Relaxed structures: Pm-3m YB6(111) on Im-3m Mo(111)

4 cells of YB6(111) on 7 of Mo(111), with [01-1] along [2-31]; the film is strained by +1.9% and +1.9% in the plane and −1.8% along its normal. The learned potential PET-MAD placed the film on the substrate, for up to three pairs of terminations. DFT then relaxed up to 6 Å on each side of the interface, with the rest of the substrate held and the rest of the film rigid, and the same atoms of each slab alone.

The interface (120 B, 91 Mo and 20 Y atoms), relaxed in r2SCAN+rVV10:
231
Lattice="-2.2266 11.5695 0 -8.9062 -7.713 0 0 0 35.84" pbc="T T F"
Mo -6.674 -3.862 7.045
Mo -8.901 -0.006 7.045
Mo -4.448 -0.006 7.045
Mo -11.127 3.851 7.045
Mo -6.674 3.851 7.045
Mo -2.221 3.851 7.045
Mo -4.448 7.707 7.045
Mo -8.902 -2.574 7.764
Mo -4.449 -2.574 7.764
Mo -6.676 1.283 7.764
Mo -2.222 1.283 7.764
Mo -8.902 5.139 7.764
Mo -4.449 5.139 7.764
Mo -2.222 8.996 7.764
Mo -8.903 -5.146 8.489
Mo -6.676 -1.289 8.489
Mo -2.223 -1.289 8.489
Mo -8.903 2.567 8.489
Mo -4.45 2.567 8.489
Mo -6.676 6.424 8.489
Mo -2.223 6.424 8.489
Mo -6.677 -3.86 9.483
Mo -8.903 -0.003 9.483
Mo -4.45 -0.003 9.483
Mo -11.13 3.853 9.483
Mo -6.677 3.853 9.483
Mo -2.224 3.853 9.483
Mo -4.45 7.71 9.483
Mo -8.904 -2.572 10.379
Mo -4.451 -2.572 10.379
Mo -6.678 1.284 10.379
Mo -2.224 1.284 10.379
Mo -8.904 5.141 10.379
Mo -4.451 5.141 10.379
Mo -2.224 8.997 10.379
Mo -8.905 -5.144 11.27
Mo -6.678 -1.287 11.27
Mo -2.225 -1.287 11.27
Mo -8.905 2.569 11.27
Mo -4.452 2.569 11.27
Mo -6.678 6.426 11.27
Mo -2.225 6.426 11.27
Mo -6.68 -3.857 12.226
Mo -8.906 0 12.226
Mo -4.453 0 12.226
Mo 0 0 12.226
Mo -6.68 3.857 12.226
Mo -2.227 3.857 12.226
Mo -4.453 7.713 12.226
Mo -8.9 -2.568 13.127
Mo -4.435 -2.55 13.132
Mo -6.673 1.286 13.147
Mo -2.228 1.286 13.129
Mo -8.901 5.139 13.127
Mo -4.469 5.143 13.127
Mo -2.214 8.982 13.13
Mo -8.902 -5.139 14.004
Mo -6.665 -1.276 14.033
Mo -2.217 -1.29 13.992
Mo -8.904 2.558 14.033
Mo -4.465 2.583 14.036
Mo -6.676 6.44 13.992
Mo -2.233 6.427 13.992
Mo -6.65 -3.835 14.874
Mo -8.897 -0.04 14.948
Mo -11.122 3.83 14.869
Mo -6.715 3.874 14.947
Mo -2.251 3.865 14.868
Mo -4.449 7.712 14.907
Mo -4.415 0.027 14.954
Mo -8.905 -2.598 15.802
Mo -4.4 -2.549 15.842
Mo -6.677 1.29 15.829
Mo -2.206 1.294 15.804
Mo -8.925 5.157 15.809
Mo -4.493 5.178 15.845
Mo -2.233 8.943 15.847
Mo -8.904 -5.138 16.586
Mo -2.209 -1.325 16.698
Mo -6.55 -1.248 16.699
Mo -8.92 2.452 16.694
Mo -4.547 2.652 16.693
Mo -6.648 6.447 16.7
Mo -2.257 6.444 16.701
Mo -6.589 -3.803 17.444
Mo -2.318 3.89 17.441
Mo -2.214 11.471 17.444
Mo -8.626 -0.251 17.694
Mo -4.371 0.379 17.726
Mo -7.056 3.736 17.733
Mo -4.445 7.707 17.745
B -2.044 0.113 18.559
B -6.588 0.243 18.603
B -7.636 1.717 18.615
B -5.829 1.889 18.61
B -1.103 5.562 18.551
B -7.966 5.881 18.566
B -2.755 6.031 18.906
B -6.757 7.09 18.908
B -3.838 10.025 18.907
B -6.134 -4.184 19.416
B -0.551 -0.309 19.416
B -2.23 4.491 19.413
B -8.665 -2.027 19.542
Y -4.507 -1.908 19.455
Y -10.519 1.01 19.46
B -2.823 1.225 19.543
Y -4.999 4.761 19.45
Y -8.918 -5.131 19.576
B -7.25 -1.013 19.605
B -4.412 1.942 19.618
B -8.38 2.922 19.624
B -8.548 4.656 19.552
B -7.106 -2.875 19.805
B -2.865 2.994 19.806
B -10.069 3.743 19.81
B -3.701 7.003 19.869
B -5.44 7.426 19.869
B -4.204 8.716 19.866
B -8.245 -2.799 21.127
B -6.812 -1.764 21.14
B -8.431 -1.086 21.055
B -3.746 0.955 21.056
B -2.358 1.976 21.133
B -3.967 2.699 21.147
B -9.26 2.933 21.149
B -7.859 3.994 21.068
B -9.436 4.688 21.133
Y -6.666 1.261 21.204
B -4.707 6.74 21.302
B -3.478 7.978 21.305
B -5.161 8.425 21.306
Y -1.383 -0.834 21.728
Y -2.245 5.473 21.727
Y -7.473 6.925 21.732
B -4.19 -0.34 22.011
B -9.328 -0.051 22.012
B -6.513 4.255 22.017
B -8.159 -5.859 22.072
B -8.651 -4.132 22.072
B -3.844 -2.077 22.131
B -5.495 -1.505 22.103
B -9.694 1.662 22.107
B -0.998 2.292 22.072
B -4.848 3.709 22.107
B -5.179 5.42 22.13
B -2.101 8.23 22.133
B -9.195 -6.111 23.487
B -7.91 -4.902 23.484
B -4.816 -2.214 23.539
B -3.485 -1.056 23.506
B -5.139 -0.497 23.487
B -10.303 -0.298 23.508
B -8.993 0.852 23.487
B -10.644 1.429 23.543
B -0.699 3.319 23.484
B -5.894 3.519 23.49
B -4.568 4.655 23.54
B -6.237 5.229 23.508
Y -7.787 -1.923 23.979
Y -3.333 1.933 23.979
Y -8.9 3.862 23.979
Y -4.447 7.718 23.979
B -6.556 -4.682 24.409
B -5.23 -3.537 24.41
B -2.102 -0.825 24.409
B -0.777 0.32 24.41
B -6.014 0.528 24.409
B -7.669 1.103 24.409
B -6.343 2.248 24.41
B -1.561 4.385 24.409
B -3.216 4.96 24.409
B -1.89 6.104 24.41
B -7.127 6.313 24.409
B -2.674 10.17 24.409
B -6.234 -3.716 25.818
B -1.781 0.14 25.818
B -7.015 0.323 25.817
B -5.667 1.486 25.818
B -7.347 2.068 25.818
B -2.562 4.179 25.817
B -1.214 5.342 25.818
B -2.894 5.925 25.818
B -8.128 6.107 25.817
B -6.78 7.271 25.818
B -3.675 9.964 25.817
B -2.327 11.127 25.818
Y -8.892 -5.139 26.208
Y -4.439 -1.283 26.208
Y -10.005 0.646 26.208
Y -5.552 4.502 26.208
B -7.13 -2.679 26.725
B -8.774 -2.112 26.725
B -7.461 -0.973 26.725
B -2.677 1.177 26.725
B -4.321 1.744 26.725
B -3.007 2.883 26.725
B -8.243 3.106 26.725
B -9.887 3.673 26.725
B -8.574 4.811 26.725
B -3.79 6.962 26.725
B -5.434 7.529 26.725
B -4.121 8.668 26.725
B -8.115 -2.863 28.184
B -6.809 -1.729 28.184
B -8.443 -1.168 28.185
B -3.662 0.993 28.184
B -2.356 2.128 28.184
B -3.99 2.689 28.185
B -9.228 2.922 28.184
B -7.923 4.056 28.184
B -9.556 4.617 28.185
B -4.775 6.778 28.184
B -3.47 7.913 28.184
B -5.103 8.473 28.185
Y -5.563 -4.498 28.302
Y -1.11 -0.642 28.302
Y -6.676 1.286 28.302
Y -2.223 5.143 28.302
B -8.295 -5.839 28.853
B -8.593 -4.255 28.856
B -3.842 -1.983 28.853
B -5.363 -1.451 28.85
B -4.14 -0.398 28.856
B -9.409 -0.054 28.853
B -9.706 1.53 28.856
B -0.91 2.405 28.85
B -4.955 3.802 28.853
B -6.476 4.333 28.85
B -5.253 5.386 28.856
B -2.023 8.19 28.85

The strained slab of Pm-3m YB6(111) alone (120 B and 20 Y atoms), relaxed in r2SCAN+rVV10:
140
Lattice="-2.2266 11.5695 0 -8.9062 -7.713 0 0 0 23.04" pbc="T T F"
B -6.187 -3.818 6.599
B -1.725 0.04 6.598
B -6.997 0.371 6.579
B -5.773 1.419 6.589
B -7.303 1.957 6.598
B -2.55 4.232 6.578
B -1.326 5.282 6.59
B -2.856 5.816 6.597
B -8.098 6.165 6.578
B -6.883 7.225 6.589
B -3.64 10.022 6.578
B -2.424 11.08 6.589
Y -8.932 -5.145 7.143
Y -4.517 -1.269 7.143
Y -10.017 0.696 7.144
Y -5.539 4.553 7.143
B -7.149 -2.713 7.302
B -8.797 -2.14 7.295
B -7.485 -1.01 7.281
B -2.689 1.145 7.301
B -4.338 1.715 7.294
B -3.028 2.847 7.28
B -8.246 3.079 7.301
B -9.894 3.654 7.294
B -8.58 4.782 7.281
B -3.799 6.939 7.3
B -5.447 7.515 7.293
B -4.131 8.642 7.281
B -8.142 -2.897 8.741
B -6.817 -1.749 8.741
B -8.47 -1.174 8.734
B -3.687 0.959 8.74
B -2.36 2.107 8.739
B -4.014 2.683 8.734
B -9.242 2.896 8.742
B -7.915 4.044 8.737
B -9.573 4.615 8.735
B -4.791 6.754 8.742
B -3.465 7.902 8.738
B -5.123 8.475 8.732
Y -5.564 -4.538 9.311
Y -1.123 -0.682 9.31
Y -6.668 1.27 9.31
Y -2.21 5.117 9.309
B -8.243 -5.916 9.652
B -8.587 -4.19 9.655
B -3.793 -2.058 9.65
B -5.471 -1.481 9.658
B -4.135 -0.332 9.654
B -9.357 -0.129 9.651
B -9.693 1.602 9.656
B -1.015 2.373 9.657
B -4.901 3.728 9.652
B -6.573 4.31 9.655
B -5.238 5.459 9.656
B -2.123 8.167 9.656
B -7.917 -4.956 11.075
B -4.789 -2.245 11.072
B -3.464 -1.099 11.074
B -5.126 -0.526 11.079
B -9.029 0.828 11.075
B -0.336 1.611 11.072
B -0.673 3.33 11.079
B -5.901 3.541 11.072
B -4.575 4.685 11.075
B -6.237 5.261 11.079
B -1.449 7.397 11.072
B -1.784 9.117 11.079
Y -7.795 -1.929 11.534
Y -3.342 1.927 11.534
Y -8.909 3.855 11.534
Y -4.455 7.712 11.534
B -6.564 -4.688 11.964
B -5.238 -3.543 11.966
B -2.111 -0.831 11.964
B -0.785 0.314 11.966
B -6.023 0.522 11.964
B -7.678 1.097 11.964
B -6.352 2.242 11.966
B -1.57 4.379 11.964
B -3.224 4.954 11.964
B -1.899 6.098 11.966
B -7.136 6.307 11.964
B -2.683 10.163 11.964
B -6.243 -3.722 13.373
B -1.79 0.134 13.373
B -7.024 0.316 13.372
B -5.676 1.48 13.373
B -7.356 2.062 13.373
B -2.571 4.173 13.372
B -1.222 5.336 13.373
B -2.903 5.919 13.373
B -8.137 6.101 13.372
B -6.789 7.264 13.373
B -3.684 9.958 13.372
B -2.336 11.121 13.373
Y -8.901 -5.145 13.763
Y -4.447 -1.289 13.763
Y -10.014 0.64 13.763
Y -5.561 4.496 13.763
B -7.139 -2.685 14.28
B -8.782 -2.118 14.28
B -7.469 -0.979 14.28
B -2.686 1.171 14.28
B -4.329 1.738 14.28
B -3.016 2.877 14.28
B -8.252 3.099 14.28
B -9.896 3.666 14.28
B -8.582 4.805 14.28
B -3.799 6.956 14.28
B -5.443 7.523 14.28
B -4.129 8.662 14.28
B -8.124 -2.869 15.739
B -6.818 -1.735 15.739
B -8.452 -1.174 15.74
B -3.671 0.987 15.739
B -2.365 2.122 15.739
B -3.998 2.683 15.74
B -9.237 2.916 15.739
B -7.931 4.05 15.739
B -9.565 4.611 15.74
B -4.784 6.772 15.739
B -3.478 7.907 15.739
B -5.112 8.467 15.74
Y -5.572 -4.504 15.857
Y -1.118 -0.648 15.857
Y -6.685 1.28 15.857
Y -2.232 5.137 15.857
B -8.304 -5.845 16.409
B -8.601 -4.261 16.411
B -3.851 -1.989 16.409
B -5.372 -1.458 16.405
B -4.148 -0.405 16.411
B -9.417 -0.06 16.409
B -9.715 1.524 16.411
B -0.918 2.399 16.405
B -4.964 3.796 16.409
B -6.485 4.327 16.405
B -5.261 5.38 16.411
B -2.032 8.184 16.405
